Relaxed point defects in Ir2SbAsS2 (R3)

Each is one defect in a periodic cell, named by the atoms that it adds and removes. Nearby atoms may have rearranged, and its site needn't be the most stable one. Unless it was free, the lattice is the bulk crystal's, which may come from another functional.

One interstitial As atom (As17Ir32S32Sb16, charge +5), loosely relaxed in r2SCAN+rVV10:
97
Lattice="-8.3826 -4.8397 6.8461 0 9.6794 6.8461 -8.3826 4.8397 -6.8461" pbc="T T T"
Ir -8.33 2.375 -3.352
Ir -10.516 5.999 -3.362
Ir -6.314 6.091 -3.352
S -8.395 4.813 -2.96
As -10.492 2.37 -2.113
As -5.225 4.23 -2.123
As -9.462 7.875 -2.137
S -6.291 7.422 -1.358
S -7.221 1.703 -1.343
S -11.658 5.345 -1.346
Sb -8.389 4.813 -0.527
Ir -12.5 0.091 0.008
Ir -4.108 0.08 -0.003
Ir -14.626 3.494 -0.006
Ir -6.258 3.466 -0.022
Ir -10.607 3.651 -0.002
Ir -2.225 3.657 -0.007
Ir -8.303 7.34 -0.035
Ir -10.434 10.739 0.005
Ir -6.424 10.896 0.007
S -12.58 2.409 0.582
S -4.184 2.393 0.556
S -8.381 9.655 0.576
Sb -5.261 5.422 1.21
Sb -14.68 -0.068 1.312
Sb -6.293 -0.061 1.284
Sb -9.408 1.849 1.316
Sb -0.992 1.833 1.299
Sb -13.667 5.444 1.315
Sb -10.467 7.21 1.306
Sb -5.201 9.094 1.315
Sb -9.474 12.715 1.308
S -7.343 6.629 2.009
S -3.107 -0.617 2.144
S -15.73 2.986 2.144
S -2.066 4.821 2.107
S -10.502 4.854 2.147
S -6.309 12.108 2.15
S -11.541 -0.615 2.158
S -7.358 2.978 2.155
S -11.528 10.256 2.152
As -4.165 2.4 2.938
As -12.608 2.406 2.967
As -8.396 9.657 2.971
Ir -4.036 4.829 3.402
Ir -4.214 12.079 3.414
Ir -8.326 -2.434 3.508
Ir -10.564 1.135 3.481
Ir -6.3 1.235 3.479
Ir -12.526 4.814 3.506
Ir -8.432 4.831 3.461
Ir -6.322 8.295 3.533
Ir -14.709 8.429 3.515
Ir -10.507 8.519 3.499
Ir -2.07 8.549 3.515
S -8.385 -0.009 3.893
S -12.589 7.253 3.911
S -4.023 7.345 3.928
As -6.054 5.861 4.224
As -10.493 -2.465 4.731
As -5.179 -0.627 4.732
As -9.647 2.977 4.744
As -14.682 4.789 4.735
As -13.647 10.313 4.748
As -5.295 10.298 4.749
As -9.483 6.693 4.763
As -0.978 6.654 4.752
S -7.185 -3.126 5.515
S -11.702 0.496 5.497
S -6.14 2.322 5.493
S -2.988 4.123 5.479
S -11.449 4.163 5.525
As -7.287 4.21 5.487
S -15.856 7.767 5.524
S -10.491 9.855 5.515
S -2.078 9.855 5.52
S -7.595 7.826 5.566
Sb -8.378 -0.038 6.339
Sb -12.611 7.272 6.354
Sb -4.149 7.259 6.411
Ir -12.581 2.415 6.688
Ir -4.176 2.4 6.694
Ir -8.412 9.688 6.708
Ir -8.315 2.505 6.867
Ir -10.495 5.932 6.877
Ir -6.452 6.062 6.873
S -8.509 4.901 7.617
Sb -10.507 2.356 8.178
Sb -5.158 4.246 8.188
Sb -9.526 7.907 8.187
S -7.309 1.799 9
S -11.562 5.419 9.02
S -6.285 7.276 8.997
As -8.355 4.851 9.956
Ir -8.383 -0.011 10.241
Ir -4.186 7.245 10.245
Ir -8.383 4.825 13.54

One interstitial As atom (As17Ir32S32Sb16, charge -1), loosely relaxed in r2SCAN+rVV10:
97
Lattice="-8.3826 -4.8397 6.8461 0 9.6794 6.8461 -8.3826 4.8397 -6.8461" pbc="T T T"
S -7.427 3.991 -3.373
As -8.437 5.68 -2.657
As -5.267 4.302 -2.168
As -10.461 2.34 -2.149
As -9.542 8.038 -2.081
S -11.703 5.379 -1.373
S -7.203 1.63 -1.342
S -6.241 7.535 -1.307
Sb -8.391 4.839 -0.339
Ir -12.499 0.066 0.004
Ir -4.111 0.086 -0.006
Ir -14.643 3.528 -0.03
Ir -6.247 3.502 -0.031
Ir -10.613 3.634 -0.045
Ir -2.224 3.676 -0.017
Ir -8.322 7.4 0.042
Ir -10.47 10.777 0
Ir -6.396 10.876 -0.039
S -12.573 2.418 0.534
S -4.211 2.428 0.538
S -8.398 9.675 0.552
Sb -6.289 -0.07 1.302
Sb -9.389 1.825 1.272
Sb -1.025 1.876 1.302
Sb -13.68 5.475 1.289
Sb -5.289 5.469 1.264
Sb -10.508 7.185 1.286
Sb -5.194 9.083 1.307
Sb -9.475 12.694 1.326
Sb -14.689 0.037 1.353
S -6.227 11.902 2.04
S -11.512 -0.617 2.148
S -7.366 2.987 2.122
S -15.742 3.107 2.109
S -10.498 4.857 2.125
S -2.132 4.883 2.138
S -7.306 6.629 2.132
S -11.559 10.234 2.147
S -3.098 -0.599 2.163
As -12.472 2.481 2.925
As -4.279 2.457 2.926
As -8.433 9.463 2.942
Ir -8.397 4.826 3.395
Ir -8.353 11.75 3.444
Ir -8.351 -2.448 3.496
Ir -10.493 1.183 3.474
Ir -6.343 1.271 3.471
Ir -2.248 1.286 3.477
Ir -14.572 1.589 3.482
Ir -4.182 4.846 3.474
Ir -12.498 4.852 3.462
Ir -14.732 8.438 3.499
Ir -10.539 8.436 3.484
Ir -6.327 8.358 3.478
Ir -2.111 8.527 3.506
S -8.398 -0.021 3.898
S -12.62 7.262 3.912
S -4.186 7.253 3.912
As -10.505 -2.452 4.735
As -5.209 -0.582 4.71
As -9.463 3.049 4.725
As -14.67 4.842 4.702
As -6.319 4.804 4.72
As -9.413 6.634 4.731
As -13.669 10.305 4.748
As -5.277 10.277 4.725
As -1.014 6.699 4.756
S -7.21 -3.116 5.511
S -11.642 0.55 5.497
S -6.297 2.593 5.485
S -11.386 4.143 5.485
S -3.084 4.192 5.51
S -15.87 7.797 5.527
S -7.5 7.753 5.494
S -10.496 9.807 5.501
S -2.096 9.852 5.519
Sb -8.394 0.009 6.334
Sb -12.581 7.246 6.346
Sb -4.208 7.262 6.357
Ir -12.555 2.441 6.694
Ir -4.22 2.423 6.683
Ir -8.389 9.634 6.698
Ir -8.301 2.516 6.837
Ir -10.452 5.907 6.84
Ir -6.429 6.07 6.839
S -8.393 4.834 7.431
Sb -10.474 2.374 8.155
Sb -5.21 4.267 8.156
Sb -9.507 7.87 8.156
S -7.312 1.825 8.984
S -11.547 5.404 8.998
S -6.312 7.274 9
As -8.396 4.838 9.83
Ir -8.404 0.053 10.244
Ir -12.572 7.235 10.235
Ir -4.196 7.247 10.258
Ir -8.389 4.845 13.574

One interstitial As atom (As17Ir32S32Sb16, charge -3), loosely relaxed in r2SCAN+rVV10:
97
Lattice="-8.3826 -4.8397 6.8461 0 9.6794 6.8461 -8.3826 4.8397 -6.8461" pbc="T T T"
Ir -10.498 6.001 -3.383
S -8.35 4.833 -3.056
As -5.108 4.277 -2.21
As -10.467 2.357 -2.148
As -9.462 7.885 -2.126
S -7.17 1.69 -1.43
S -6.256 7.405 -1.358
S -11.653 5.374 -1.345
Sb -8.416 4.855 -0.616
Ir -6.214 3.49 -0.255
Ir -10.659 3.644 -0.095
Ir -12.459 0.082 -0.01
Ir -4.096 0.096 0
Ir -14.617 3.467 0.025
Ir -2.211 3.659 -0.015
Ir -8.271 7.339 -0.035
Ir -10.435 10.751 -0.025
Ir -6.404 10.911 -0.008
S -12.574 2.417 0.583
S -4.207 2.418 0.582
S -8.375 9.653 0.564
Sb -9.547 1.772 1.228
Sb -14.64 -0.06 1.281
Sb -6.278 0.011 1.347
Sb -1 1.847 1.286
Sb -13.64 5.439 1.318
Sb -5.281 5.411 1.274
Sb -10.423 7.165 1.339
Sb -5.202 9.085 1.305
Sb -9.479 12.709 1.279
S -7.739 3.323 1.373
S -11.459 -0.614 2.142
S -3.1 -0.626 2.139
S -2.078 4.84 2.14
S -7.307 6.66 2.127
S -11.523 10.247 2.112
S -6.274 12.114 2.13
S -15.735 2.991 2.151
S -10.514 4.83 2.194
As -12.548 2.43 2.987
As -4.159 2.375 3.027
As -8.36 9.658 2.967
As -6.893 3.27 3.305
Ir -12.54 12.057 3.407
Ir -8.315 12.055 3.446
Ir -8.312 -2.435 3.521
Ir -10.486 1.201 3.524
Ir -14.64 1.265 3.454
Ir -12.533 4.821 3.515
Ir -4.092 4.798 3.509
Ir -14.681 8.423 3.498
Ir -6.309 8.429 3.491
Ir -10.479 8.546 3.506
Ir -2.084 8.507 3.507
Ir -6.213 1.086 3.654
Ir -8.554 4.954 3.664
S -8.349 -0.017 3.931
S -12.556 7.255 3.916
S -4.147 7.26 3.89
As -10.473 -2.466 4.735
As -14.677 4.784 4.741
As -6.276 5.339 4.678
As -0.996 6.652 4.727
As -13.628 10.293 4.733
As -5.243 10.293 4.712
As -5.133 -0.711 4.781
As -9.422 3.05 4.794
As -9.448 6.765 4.82
S -7.174 -3.135 5.511
S -11.632 0.544 5.497
S -11.399 4.134 5.548
S -3.005 4.127 5.501
S -15.858 7.776 5.502
S -10.455 9.839 5.494
S -2.071 9.836 5.507
S -7.469 7.844 5.552
S -6.226 2.458 5.672
Sb -8.364 -0.016 6.374
Sb -12.565 7.249 6.362
Sb -4.181 7.268 6.358
Ir -12.577 2.411 6.713
Ir -4.139 2.393 6.748
Ir -8.37 9.687 6.707
Ir -8.281 2.481 6.905
Ir -10.446 5.938 6.9
Ir -6.395 6.116 6.947
S -8.355 4.841 7.452
Sb -5.17 4.26 8.149
Sb -10.473 2.345 8.165
Sb -9.444 7.884 8.169
S -7.274 1.799 9.015
S -11.536 5.378 9.009
S -6.289 7.323 9.041
As -8.36 4.835 9.826
Ir -8.369 -0.007 10.244
Ir -12.531 7.249 10.221
Ir -8.371 4.831 13.546

One interstitial As atom (As17Ir32S32Sb16, charge +2, atomic moments summing to 0.8 μB), loosely relaxed in r2SCAN+rVV10:
97
Lattice="-8.3826 -4.8397 6.8461 0 9.6794 6.8461 -8.3826 4.8397 -6.8461" pbc="T T T"
Ir -8.341 2.394 -3.353
Ir -10.521 6.001 -3.36
Ir -6.311 6.092 -3.351
S -8.393 4.826 -2.951
As -10.491 2.374 -2.111
As -5.22 4.229 -2.119
As -9.461 7.881 -2.131
S -6.282 7.423 -1.351
S -7.218 1.712 -1.341
S -11.661 5.349 -1.347
Sb -8.388 4.827 -0.513
Ir -12.497 0.088 -0.001
Ir -4.114 0.081 -0.014
Ir -14.625 3.493 -0.005
Ir -6.265 3.485 -0.016
Ir -2.221 3.641 -0.021
Ir -10.608 3.655 -0.001
Ir -8.296 7.344 -0.031
Ir -10.442 10.746 -0.009
Ir -6.415 10.906 0.001
S -12.578 2.41 0.582
S -4.195 2.399 0.569
S -8.384 9.667 0.57
Sb -5.275 5.438 1.247
Sb -14.674 -0.067 1.31
Sb -6.295 -0.056 1.275
Sb -9.403 1.845 1.311
Sb -1 1.834 1.302
Sb -13.667 5.447 1.317
Sb -10.458 7.216 1.304
Sb -5.205 9.1 1.311
Sb -9.488 12.715 1.303
S -11.53 -0.62 2.144
S -3.116 -0.619 2.141
S -15.729 2.985 2.144
S -2.033 4.832 2.105
S -10.51 4.863 2.139
S -7.347 6.669 2.068
S -11.533 10.254 2.146
S -6.316 12.115 2.148
S -7.36 2.979 2.153
As -12.603 2.407 2.969
As -4.182 2.406 2.953
As -8.396 9.682 2.975
Ir -16.744 4.828 3.395
Ir -8.47 4.804 3.415
Ir -4.019 4.806 3.411
Ir -4.21 12.087 3.4
Ir -8.329 -2.426 3.521
Ir -10.569 1.141 3.478
Ir -6.294 1.227 3.47
Ir -12.523 4.813 3.504
Ir -14.701 8.425 3.513
Ir -10.499 8.522 3.496
Ir -6.354 8.454 3.494
Ir -2.074 8.535 3.528
S -8.394 -0.009 3.892
S -12.58 7.248 3.907
S -4.054 7.339 3.884
As -6.014 5.686 4.245
As -10.504 -2.469 4.731
As -5.182 -0.625 4.728
As -9.632 2.968 4.735
As -14.68 4.79 4.739
As -0.983 6.654 4.743
As -13.652 10.308 4.743
As -5.292 10.315 4.733
As -9.442 6.687 4.76
S -7.188 -3.126 5.519
S -11.704 0.497 5.499
S -6.18 2.262 5.534
S -2.995 4.123 5.471
S -11.433 4.155 5.53
As -7.287 4.207 5.478
S -15.861 7.771 5.521
S -7.539 7.83 5.541
S -10.488 9.852 5.507
S -2.086 9.852 5.519
Sb -8.388 -0.053 6.338
Sb -12.594 7.262 6.35
Sb -4.174 7.256 6.362
Ir -12.584 2.414 6.698
Ir -4.17 2.399 6.703
Ir -8.418 9.681 6.705
Ir -8.346 2.444 6.891
Ir -10.475 5.93 6.881
Ir -6.448 6.083 6.917
S -8.487 4.895 7.658
Sb -10.512 2.345 8.191
Sb -5.168 4.25 8.178
Sb -9.507 7.901 8.181
S -7.307 1.796 9.002
S -11.556 5.415 9.014
S -6.29 7.29 9.005
As -8.366 4.856 9.957
Ir -4.188 7.243 10.249
Ir -8.386 4.827 13.547

One interstitial As atom (As17Ir32S32Sb16, charge +4, atomic moments summing to 0.8 μB), loosely relaxed in r2SCAN+rVV10:
97
Lattice="-8.3826 -4.8397 6.8461 0 9.6794 6.8461 -8.3826 4.8397 -6.8461" pbc="T T T"
Ir -8.335 2.378 -3.354
Ir -10.516 5.999 -3.361
Ir -6.312 6.089 -3.354
S -8.392 4.815 -2.959
As -10.49 2.372 -2.109
As -5.225 4.227 -2.121
As -9.462 7.878 -2.137
S -6.288 7.42 -1.357
S -7.219 1.703 -1.344
S -11.66 5.346 -1.348
Sb -8.391 4.817 -0.524
Ir -12.498 0.09 0.006
Ir -4.109 0.079 -0.005
Ir -14.627 3.498 -0.006
Ir -6.263 3.471 -0.02
Ir -10.611 3.654 0.001
Ir -2.224 3.653 -0.011
Ir -8.302 7.342 -0.036
Ir -10.437 10.744 0.002
Ir -6.422 10.899 0.008
S -12.582 2.41 0.581
S -4.19 2.396 0.562
S -8.383 9.659 0.575
Sb -5.269 5.427 1.22
Sb -14.679 -0.069 1.309
Sb -6.292 -0.059 1.281
Sb -9.409 1.848 1.314
Sb -0.995 1.834 1.3
Sb -13.664 5.445 1.315
Sb -10.464 7.212 1.305
Sb -5.203 9.095 1.316
Sb -9.475 12.718 1.305
S -7.352 6.64 2.03
S -3.108 -0.619 2.143
S -15.73 2.985 2.144
S -2.057 4.831 2.11
S -10.507 4.859 2.146
S -11.539 -0.617 2.155
S -7.362 2.977 2.157
S -11.527 10.256 2.152
S -6.311 12.11 2.152
As -4.173 2.402 2.943
As -12.605 2.404 2.967
As -8.394 9.661 2.974
Ir -4.041 4.825 3.412
Ir -4.212 12.081 3.413
Ir -8.327 -2.435 3.508
Ir -10.564 1.133 3.482
Ir -6.303 1.23 3.478
Ir -12.529 4.812 3.504
Ir -8.452 4.814 3.452
Ir -14.707 8.427 3.514
Ir -6.328 8.357 3.523
Ir -10.505 8.52 3.499
Ir -2.067 8.544 3.515
S -8.387 -0.012 3.893
S -12.585 7.249 3.912
S -4.032 7.335 3.916
As -6.044 5.823 4.219
As -10.496 -2.465 4.733
As -5.18 -0.628 4.73
As -9.646 2.979 4.738
As -14.685 4.789 4.739
As -13.648 10.31 4.748
As -5.292 10.303 4.745
As -9.466 6.694 4.764
As -0.976 6.655 4.75
S -7.185 -3.124 5.515
S -11.707 0.496 5.498
S -6.151 2.296 5.508
S -2.988 4.126 5.476
S -11.448 4.161 5.524
As -7.274 4.201 5.48
S -15.856 7.769 5.524
S -10.489 9.854 5.514
S -2.081 9.853 5.517
S -7.569 7.828 5.564
Sb -8.384 -0.041 6.34
Sb -12.606 7.268 6.355
Sb -4.158 7.258 6.398
Ir -12.583 2.417 6.691
Ir -4.175 2.399 6.695
Ir -8.415 9.686 6.711
Ir -8.314 2.502 6.867
Ir -10.488 5.928 6.877
Ir -6.449 6.063 6.893
S -8.5 4.898 7.617
Sb -10.508 2.352 8.178
Sb -5.157 4.245 8.188
Sb -9.521 7.905 8.182
S -7.306 1.798 8.999
S -11.56 5.418 9.018
S -6.285 7.28 8.998
As -8.356 4.849 9.952
Ir -8.376 -0.01 10.238
Ir -4.186 7.244 10.248
Ir -8.385 4.829 13.54

One interstitial S atom (As16Ir32S33Sb16, charge +2), loosely relaxed in r2SCAN+rVV10:
97
Lattice="-8.3826 -4.8397 6.8461 0 9.6794 6.8461 -8.3826 4.8397 -6.8461" pbc="T T T"
Ir -8.32 2.407 -3.367
Ir -10.493 6.01 -3.369
Ir -6.322 6.095 -3.384
S -8.386 4.833 -2.953
As -5.288 4.186 -2.167
As -10.47 2.389 -2.115
As -9.437 7.891 -2.134
S -7.196 1.715 -1.357
S -6.28 7.428 -1.367
S -11.639 5.367 -1.348
Sb -8.378 4.84 -0.51
Ir -12.481 0.096 -0.034
Ir -4.083 0.098 -0.019
Ir -14.609 3.511 -0.034
Ir -6.259 3.477 -0.035
Ir -2.22 3.633 -0.029
Ir -10.586 3.66 0
Ir -8.264 7.364 -0.03
Ir -10.408 10.768 -0.018
Ir -6.392 10.921 -0.035
S -12.564 2.417 0.548
S -4.178 2.406 0.563
S -8.358 9.684 0.562
Sb -14.664 -0.058 1.273
Sb -6.255 -0.047 1.295
Sb -9.391 1.849 1.341
Sb -0.98 1.839 1.286
Sb -5.292 5.43 1.302
Sb -13.642 5.472 1.259
Sb -10.422 7.204 1.311
Sb -5.186 9.131 1.303
Sb -9.464 12.735 1.29
S -11.519 -0.657 2.068
S -3.092 -0.603 2.133
S -15.722 3 2.119
S -7.262 2.995 2.056
S -2.072 4.835 2.12
S -7.254 6.734 2.082
S -11.5 10.269 2.141
S -6.299 12.122 2.114
S -10.44 4.872 2.172
As -12.63 2.399 2.921
As -4.145 2.416 2.959
As -8.355 9.695 2.963
Ir -8.196 5.027 3.395
Ir -8.313 -2.438 3.483
Ir -10.668 1.026 3.457
Ir -6.236 1.263 3.481
Ir -12.526 4.833 3.461
Ir -4.075 4.833 3.473
Ir -14.695 8.436 3.462
Ir -10.449 8.539 3.487
Ir -6.299 8.454 3.485
Ir -2.076 8.542 3.5
S -8.384 -0.024 3.868
S -12.557 7.268 3.868
S -4.161 7.28 3.901
S -8.445 3.164 4.507
As -10.481 -2.474 4.701
As -5.161 -0.587 4.716
As -14.682 4.806 4.701
As -6.135 4.888 4.749
As -9.323 6.738 4.735
As -0.977 6.673 4.728
As -13.64 10.321 4.707
As -5.262 10.32 4.727
As -10.307 2.553 5.265
S -7.175 -3.119 5.481
S -11.817 0.35 5.491
S -6.118 2.589 5.513
S -2.946 4.146 5.491
S -11.569 4.341 5.544
S -15.846 7.789 5.48
S -7.441 7.832 5.515
S -10.448 9.866 5.498
S -2.07 9.852 5.49
Sb -8.368 -0.034 6.312
Sb -12.562 7.278 6.314
Sb -4.145 7.273 6.347
Ir -12.62 2.395 6.717
Ir -4.125 2.431 6.695
Ir -8.366 9.7 6.708
Ir -8.308 2.534 6.825
Ir -10.404 5.944 6.814
Ir -6.362 6.097 6.844
S -8.356 4.871 7.431
Sb -5.137 4.283 8.147
Sb -9.449 7.894 8.139
Sb -10.515 2.339 8.228
S -7.302 1.82 8.951
S -11.515 5.425 8.969
S -6.276 7.294 8.986
As -8.358 4.851 9.818
Ir -8.372 0.003 10.217
Ir -12.58 7.245 10.212
Ir -4.166 7.265 10.236
Ir -8.371 4.839 13.516

One interstitial S atom (As16Ir32S33Sb16, charge +4), loosely relaxed in r2SCAN+rVV10:
97
Lattice="-8.3826 -4.8397 6.8461 0 9.6794 6.8461 -8.3826 4.8397 -6.8461" pbc="T T T"
Ir -8.333 2.376 -3.352
Ir -10.514 6.002 -3.361
Ir -6.316 6.092 -3.351
S -8.392 4.814 -2.956
As -10.491 2.369 -2.115
As -5.221 4.227 -2.124
As -9.453 7.879 -2.137
S -11.661 5.351 -1.355
S -7.215 1.699 -1.344
S -6.282 7.42 -1.35
Sb -8.389 4.817 -0.52
Ir -12.498 0.086 0.003
Ir -4.111 0.083 0.001
Ir -14.626 3.492 -0.007
Ir -6.259 3.475 -0.02
Ir -10.61 3.653 -0.003
Ir -2.213 3.656 -0.014
Ir -8.302 7.341 -0.032
Ir -10.441 10.741 0.003
Ir -6.418 10.896 0.013
S -12.581 2.407 0.582
S -4.185 2.402 0.567
S -8.381 9.658 0.578
Sb -5.263 5.433 1.222
Sb -14.677 -0.071 1.313
Sb -6.294 -0.048 1.29
Sb -9.409 1.842 1.307
Sb -0.993 1.836 1.299
Sb -13.668 5.444 1.314
Sb -10.473 7.211 1.293
Sb -5.197 9.087 1.318
Sb -9.479 12.713 1.308
S -3.109 -0.615 2.144
S -15.726 2.987 2.142
S -7.359 2.976 2.145
S -2.027 4.839 2.102
S -10.505 4.859 2.143
S -7.34 6.634 2.06
S -11.537 10.251 2.147
S -11.539 -0.622 2.151
S -6.313 12.106 2.152
As -12.608 2.405 2.967
As -4.17 2.417 2.951
As -8.394 9.656 2.974
Ir -8.466 4.804 3.446
Ir -4.023 4.84 3.409
Ir -4.211 12.078 3.408
Ir -8.33 -2.434 3.513
Ir -10.569 1.135 3.475
Ir -6.303 1.264 3.506
Ir -12.52 4.816 3.5
Ir -6.323 8.349 3.526
Ir -14.705 8.425 3.519
Ir -10.512 8.517 3.492
Ir -2.071 8.54 3.516
S -8.396 -0.005 3.893
S -12.586 7.251 3.911
S -4.045 7.332 3.914
As -5.996 5.717 4.257
As -10.502 -2.467 4.737
As -5.179 -0.628 4.732
As -9.64 2.974 4.718
As -14.679 4.789 4.741
As -0.974 6.655 4.749
As -13.651 10.309 4.748
As -5.29 10.3 4.745
As -9.47 6.696 4.765
S -7.341 4.298 5.44
S -7.189 -3.128 5.517
S -11.705 0.495 5.493
S -6.184 2.316 5.516
S -2.978 4.131 5.476
S -11.442 4.157 5.521
S -15.855 7.767 5.529
S -10.49 9.85 5.509
S -2.084 9.851 5.52
S -7.56 7.821 5.551
Sb -8.379 -0.031 6.339
Sb -12.603 7.262 6.357
Sb -4.167 7.259 6.395
Ir -12.571 2.417 6.69
Ir -4.211 2.413 6.665
Ir -8.414 9.68 6.707
Ir -8.278 2.532 6.832
Ir -10.483 5.925 6.881
Ir -6.477 6.069 6.9
S -8.5 4.898 7.654
Sb -10.481 2.352 8.168
Sb -5.182 4.248 8.185
Sb -9.517 7.904 8.183
S -7.299 1.807 8.994
S -11.558 5.415 9.018
S -6.291 7.279 8.991
As -8.363 4.848 9.961
Ir -8.361 -0.009 10.238
Ir -4.19 7.242 10.241
Ir -8.386 4.824 13.547

One interstitial S atom (As16Ir32S33Sb16, charge -2), loosely relaxed in r2SCAN+rVV10:
97
Lattice="-8.3826 -4.8397 6.8461 0 9.6794 6.8461 -8.3826 4.8397 -6.8461" pbc="T T T"
Ir -8.341 2.396 -3.311
Ir -6.307 6.124 -3.331
S -8.406 4.833 -2.963
As -9.133 7.672 -2.219
As -10.507 2.387 -2.121
As -5.234 4.248 -2.119
S -7.212 1.694 -1.333
S -11.728 5.357 -1.348
S -6.269 7.43 -1.322
Sb -8.427 4.83 -0.508
Ir -12.499 0.097 -0.003
Ir -4.123 0.073 -0.018
Ir -14.676 3.481 -0.017
Ir -6.304 3.492 -0.037
Ir -10.65 3.656 -0.016
Ir -2.26 3.662 -0.02
Ir -8.284 7.325 0.036
Ir -6.386 10.932 0.035
Ir -10.258 10.875 0.078
S -12.615 2.423 0.567
S -4.231 2.404 0.553
S -8.314 9.689 0.649
Sb -5.356 5.484 1.208
Sb -10.525 7.222 1.249
Sb -6.303 -0.074 1.29
Sb -14.669 -0.013 1.323
Sb -9.43 1.841 1.298
Sb -1.046 1.874 1.323
Sb -5.198 9.098 1.336
Sb -13.732 5.393 1.367
Sb -9.478 12.823 1.392
S -11.518 -0.613 2.15
S -15.738 3.005 2.139
S -7.405 2.99 2.129
S -2.164 4.827 2.117
S -10.542 4.878 2.126
S -11.537 10.243 2.111
S -3.165 -0.597 2.153
S -7.336 6.648 2.178
S -6.318 12.145 2.175
As -4.275 2.408 2.937
As -12.595 2.421 2.99
As -8.38 9.674 3.003
Ir -8.471 4.826 3.4
Ir -4.36 4.787 3.359
Ir -16.672 4.887 3.404
Ir -4.21 12.097 3.411
Ir -8.351 -2.448 3.492
Ir -10.558 1.169 3.499
Ir -6.355 1.241 3.476
Ir -2.23 1.199 3.499
Ir -12.542 4.816 3.524
Ir -6.333 8.422 3.529
Ir -14.699 8.461 3.52
Ir -10.507 8.514 3.48
Ir -2.092 8.522 3.515
S -8.425 -0.013 3.892
S -4.224 7.232 3.92
S -12.58 7.264 3.912
As -10.507 -2.461 4.731
As -5.236 -0.604 4.725
As -9.52 3.042 4.733
As -6.451 4.83 4.686
As -9.423 6.669 4.73
As -13.658 10.325 4.738
As -5.288 10.301 4.741
As -14.665 4.819 4.766
As -0.875 6.785 4.753
S -2.091 4.569 5.166
S -7.213 -3.117 5.495
S -11.707 0.533 5.506
S -6.405 2.527 5.491
S -11.394 4.153 5.517
S -7.503 7.772 5.513
S -10.492 9.844 5.499
S -2.094 9.855 5.521
S -3.966 4.158 5.56
S -15.793 7.862 5.559
Sb -8.422 -0.012 6.348
Sb -4.155 7.22 6.374
Sb -12.57 7.267 6.356
Ir -4.333 2.295 6.744
Ir -12.591 2.442 6.69
Ir -8.411 9.666 6.701
Ir -8.348 2.505 6.835
Ir -10.452 5.927 6.848
Ir -6.443 6.067 6.852
S -8.408 4.825 7.429
Sb -10.508 2.338 8.179
Sb -5.241 4.239 8.172
Sb -9.504 7.883 8.159
S -7.316 1.848 8.976
S -11.549 5.408 9.008
S -6.32 7.272 8.993
As -8.386 4.84 9.833
Ir -4.213 7.248 10.243
Ir -8.386 4.882 13.577

One interstitial S atom (As16Ir32S33Sb16, charge +3, atomic moments summing to 0.8 μB), loosely relaxed in r2SCAN+rVV10:
97
Lattice="-8.3826 -4.8397 6.8461 0 9.6794 6.8461 -8.3826 4.8397 -6.8461" pbc="T T T"
Ir -8.314 2.408 -3.369
Ir -10.493 6.013 -3.369
Ir -6.318 6.095 -3.383
S -8.386 4.834 -2.959
As -5.292 4.184 -2.177
As -10.468 2.391 -2.124
As -9.435 7.889 -2.132
S -7.19 1.716 -1.36
S -11.64 5.367 -1.352
S -6.273 7.427 -1.37
Sb -8.376 4.843 -0.518
Ir -12.478 0.102 -0.028
Ir -4.079 0.099 -0.017
Ir -14.609 3.507 -0.031
Ir -6.252 3.488 -0.043
Ir -2.217 3.63 -0.022
Ir -10.585 3.662 -0.006
Ir -8.259 7.361 -0.028
Ir -10.409 10.765 -0.015
Ir -6.389 10.919 -0.035
S -12.561 2.422 0.548
S -4.176 2.405 0.564
S -8.354 9.682 0.562
Sb -14.664 -0.055 1.272
Sb -6.254 -0.05 1.291
Sb -0.975 1.833 1.287
Sb -9.385 1.85 1.321
Sb -5.285 5.436 1.302
Sb -13.647 5.474 1.258
Sb -10.424 7.211 1.304
Sb -5.177 9.128 1.299
Sb -9.463 12.733 1.29
S -7.265 2.994 2.048
S -11.513 -0.641 2.076
S -3.091 -0.602 2.134
S -15.72 3 2.121
S -2.071 4.826 2.128
S -7.256 6.722 2.095
S -11.503 10.271 2.139
S -6.294 12.122 2.112
S -10.45 4.877 2.156
As -12.624 2.404 2.919
As -4.148 2.415 2.958
As -8.354 9.696 2.961
Ir -8.229 4.994 3.397
Ir -8.316 -2.439 3.481
Ir -10.641 1.045 3.453
Ir -6.244 1.265 3.475
Ir -12.525 4.842 3.466
Ir -4.079 4.832 3.474
Ir -14.696 8.44 3.465
Ir -10.455 8.541 3.481
Ir -6.296 8.451 3.48
Ir -2.077 8.545 3.507
S -8.381 -0.024 3.866
S -12.559 7.274 3.87
S -4.163 7.28 3.907
S -8.46 3.133 4.492
As -10.478 -2.478 4.707
As -5.165 -0.586 4.716
As -14.683 4.81 4.701
As -9.328 6.741 4.735
As -0.977 6.673 4.735
As -13.638 10.324 4.71
As -5.257 10.318 4.726
As -6.142 4.887 4.753
As -10.366 2.521 5.34
S -7.175 -3.118 5.479
S -11.804 0.323 5.484
S -6.144 2.592 5.509
S -2.949 4.143 5.493
S -11.554 4.378 5.53
S -15.844 7.788 5.483
S -7.441 7.83 5.508
S -2.067 9.849 5.493
S -10.449 9.869 5.493
Sb -8.365 -0.039 6.312
Sb -12.566 7.291 6.316
Sb -4.147 7.272 6.352
Ir -12.577 2.395 6.687
Ir -4.132 2.43 6.69
Ir -8.363 9.699 6.697
Ir -8.315 2.536 6.825
Ir -10.415 5.947 6.823
Ir -6.37 6.098 6.843
S -8.362 4.871 7.435
Sb -5.142 4.284 8.147
Sb -9.446 7.904 8.138
Sb -10.503 2.331 8.257
S -7.305 1.823 8.956
S -11.511 5.431 8.974
S -6.278 7.294 8.988
As -8.357 4.85 9.823
Ir -8.372 0.001 10.222
Ir -12.576 7.247 10.212
Ir -4.166 7.268 10.235
Ir -8.369 4.837 13.514
